Relaxed crystal structures

ScFe (P6/mmm), relaxed in r2SCAN:
{"group": "P6/mmm", "cell": {"a": 5.3, "c": 4.524}, "sites": [["Sc", "1a", 0, 0, 0], ["Sc", "2d", "1/3", "2/3", 0.5], ["Fe", "3f", 0.5, 0, 0]]}

ScFe (Fd-3m), relaxed in r2SCAN:
{"group": "Fd-3m", "origin": 2, "cell": {"a": 11.87}, "sites": [["Sc", "48f", 0.3256, 0.125, 0.125], ["Fe", "16d", 0.5, 0.5, 0.5], ["Fe", "32e", 0.2982, 0.2982, 0.2982]]}

ScFe (R-3m), relaxed in r2SCAN:
{"group": "R-3m", "cell": {"a": 5.037, "c": 162.11}, "sites": [["Fe", "9e", 0.5, 0, 0], ["Sc", "6c", 0, 0, 0.0094], ["Fe", "6c", "2/3", "1/3", 0.0125], ["Sc", "6c", "1/3", "2/3", 0.0155], ["Fe", "18h", 0.8334, 0.1666, 0.0249], ["Sc", "6c", "1/3", "2/3", 0.0343], ["Fe", "6c", 0, 0, 0.0374], ["Sc", "6c", "2/3", "1/3", 0.0404], ["Fe", "18h", 0.1667, 0.8333, 0.0498], ["Sc", "6c", "2/3", "1/3", 0.0592], ["Fe", "6c", "1/3", "2/3", 0.0623], ["Sc", "6c", 0, 0, 0.0653], ["Fe", "18h", 0.5001, 0.4999, 0.0747], ["Sc", "6c", 0, 0, 0.0841], ["Fe", "6c", "2/3", "1/3", 0.0872], ["Sc", "6c", "1/3", "2/3", 0.09], ["Fe", "18h", 0.8323, 0.1677, 0.0999], ["Sc", "6c", "1/3", "2/3", 0.1078], ["Sc", "6c", "1/3", "2/3", 0.127], ["Sc", "6c", "1/3", "2/3", 0.1465], ["Sc", "3b", 0, 0, 0.5], ["Sc", "6c", 0, 0, 0.1161], ["Sc", "6c", "2/3", "1/3", 0.1159], ["Sc", "6c", 0, 0, 0.1366], ["Sc", "6c", "2/3", "1/3", 0.1365], ["Sc", "6c", 0, 0, 0.1567], ["Sc", "6c", "2/3", "1/3", 0.1567]]}

ScFe (R-3m), relaxed in r2SCAN:
{"group": "R-3m", "cell": {"a": 5.013, "c": 173.146}, "sites": [["Fe", "9e", 0.5, 0, 0], ["Sc", "6c", 0, 0, 0.0088], ["Fe", "6c", "1/3", "2/3", 0.0117], ["Sc", "6c", "2/3", "1/3", 0.0146], ["Fe", "18h", 0.1666, 0.8334, 0.0234], ["Sc", "6c", "2/3", "1/3", 0.0322], ["Fe", "6c", 0, 0, 0.0351], ["Sc", "6c", "1/3", "2/3", 0.038], ["Fe", "18h", 0.8333, 0.1667, 0.0468], ["Sc", "6c", "1/3", "2/3", 0.0555], ["Fe", "6c", "2/3", "1/3", 0.0585], ["Sc", "6c", 0, 0, 0.0613], ["Fe", "18h", 0.5, 0.5, 0.0702], ["Sc", "6c", 0, 0, 0.0789], ["Fe", "6c", "1/3", "2/3", 0.0818], ["Sc", "6c", "2/3", "1/3", 0.0846], ["Fe", "18h", 0.1683, 0.8317, 0.0937], ["Sc", "6c", "2/3", "1/3", 0.1019], ["Fe", "6c", 0, 0, 0.1047], ["Sc", "6c", "1/3", "2/3", 0.1091], ["Sc", "6c", "2/3", "1/3", 0.1201], ["Sc", "6c", 0, 0, 0.1198], ["Sc", "6c", "1/3", "2/3", 0.1291], ["Sc", "6c", 0, 0, 0.1384], ["Sc", "6c", "2/3", "1/3", 0.1384], ["Sc", "6c", "1/3", "2/3", 0.1479], ["Sc", "6c", 0, 0, 0.1573], ["Sc", "6c", "2/3", "1/3", 0.1573], ["Sc", "3b", 0, 0, 0.5]]}

ScFe (P21/m), relaxed in r2SCAN:
{"group": "P2_1/m", "cell": {"a": 7.045, "b": 5.038, "c": 36.773, "beta": 90.85}, "sites": [["Fe", "2a", 0, 0, 0], ["Sc", "2e", 0.3757, 0.25, 0], ["Fe", "2e", 0.7525, 0.25, 0.0337], ["Fe", "2e", 0.2525, 0.75, 0.0337], ["Fe", "4f", 0.5052, -0.0001, 0.0675], ["Sc", "2e", 0.1294, 0.25, 0.0674], ["Sc", "2e", 0.8807, 0.75, 0.0674], ["Fe", "2e", 0.7578, 0.25, 0.1012], ["Fe", "2e", 0.2577, 0.75, 0.1012], ["Fe", "4f", 0.0099, -0.0003, 0.135], ["Sc", "2e", 0.3864, 0.25, 0.1348], ["Sc", "2e", 0.6347, 0.75, 0.135], ["Fe", "2e", 0.7629, 0.25, 0.1689], ["Fe", "2e", 0.2634, 0.75, 0.1685], ["Fe", "4f", 0.5162, -0.0005, 0.2027], ["Sc", "2e", 0.1382, 0.25, 0.2016], ["Sc", "2e", 0.8896, 0.75, 0.2027], ["Fe", "2e", 0.7666, 0.25, 0.2363], ["Fe", "2e", 0.2722, 0.75, 0.2359], ["Fe", "4f", 0.0226, -0.0039, 0.2702], ["Sc", "2e", 0.3925, 0.25, 0.2677], ["Sc", "2e", 0.6482, 0.75, 0.2726], ["Fe", "2e", 0.8052, 0.25, 0.3014], ["Fe", "2e", 0.2594, 0.75, 0.301], ["Sc", "2e", 0.1391, 0.25, 0.3376], ["Sc", "2e", 0.8969, 0.75, 0.3448], ["Sc", "2e", 0.582, 0.25, 0.3453], ["Sc", "2e", 0.3657, 0.75, 0.3662], ["Sc", "2e", 0.3632, 0.25, 0.4183], ["Sc", "2e", 0.878, 0.25, 0.4097], ["Sc", "2e", 0.1127, 0.75, 0.4346], ["Sc", "2e", 0.6325, 0.75, 0.4339], ["Sc", "2e", 0.1125, 0.25, 0.489], ["Sc", "2e", 0.6331, 0.25, 0.4904]]}

ScFe (C2/m), relaxed in r2SCAN:
{"group": "C2/m", "cell": {"a": 8.665, "b": 15.006, "c": 20.569, "beta": 98.07}, "sites": [["Sc", "2a", 0, 0, 0], ["Sc", "4g", 0, 0.3333, 0], ["Sc", "4i", 0.0577, 0, 0.1731], ["Sc", "4i", 0.2075, 0, 0.6234], ["Sc", "4i", 0.2527, 0, 0.7709], ["Sc", "4i", 0.31, 0, 0.077], ["Sc", "4i", 0.3528, 0, 0.925], ["Sc", "4i", 0.4752, 0, 0.4252], ["Sc", "8j", 0.025, 0.1668, 0.5748], ["Sc", "8j", 0.0565, 0.3333, 0.1693], ["Sc", "8j", 0.1165, 0.1421, 0.923], ["Sc", "8j", 0.208, 0.3335, 0.6234], ["Sc", "8j", 0.2139, 0.1889, 0.075], ["Sc", "8j", 0.2409, 0.1645, 0.2291], ["Fe", "2c", 0, 0, 0.5], ["Fe", "4f", 0.25, 0.25, 0.5], ["Fe", "4h", 0, 0.3334, 0.5], ["Fe", "4i", 0.1332, 0, 0.4], ["Fe", "4i", 0.2661, 0, 0.2996], ["Fe", "4i", 0.4086, 0, 0.2049], ["Fe", "8j", 0.0167, 0.0831, 0.2997], ["Fe", "8j", 0.0168, 0.2512, 0.3002], ["Fe", "8j", 0.0184, 0.4161, 0.3002], ["Fe", "8j", 0.1019, 0.1702, 0.7951], ["Fe", "8j", 0.1335, 0.3334, 0.4005], ["Fe", "8j", 0.2351, 0.1672, 0.6998], ["Fe", "8j", 0.2498, 0.0833, 0.4999]]}

ScFe (Pmc21), relaxed in r2SCAN:
{"group": "Pmc2_1", "cell": {"a": 5.003, "b": 32.894, "c": 5.001}, "sites": [["Sc", "2a", 0, 0.0267, 0.0021], ["Sc", "2a", 0, 0.1864, 0.5006], ["Sc", "2a", 0, 0.2391, 1], ["Sc", "2a", 0, 0.3431, 0.1956], ["Sc", "2a", 0, 0.4074, 0.6444], ["Sc", "2a", 0, 0.4697, 0.1286], ["Sc", "2b", 0.5, 0.0799, 0.0021], ["Sc", "2b", 0.5, 0.1331, 0.502], ["Sc", "2b", 0.5, 0.2902, 0.0176], ["Sc", "2b", 0.5, 0.3481, 0.5823], ["Sc", "2b", 0.5, 0.4088, 0.1016], ["Sc", "2b", 0.5, 0.4692, 0.6133], ["Fe", "2a", 0, 0.1067, 0.2521], ["Fe", "2a", 0, 0.1066, 0.752], ["Fe", "2a", 0, 0.3191, 0.71], ["Fe", "2b", 0.5, 0, 0.2521], ["Fe", "2b", 0.5, 0.213, 0.7533], ["Fe", "2b", 0.5, 0.2137, 0.2532], ["Fe", "4c", 0.2501, 0.0533, 0.5021], ["Fe", "4c", 0.2497, 0.16, 1.0021], ["Fe", "4c", 0.2544, 0.2675, 0.5059]]}
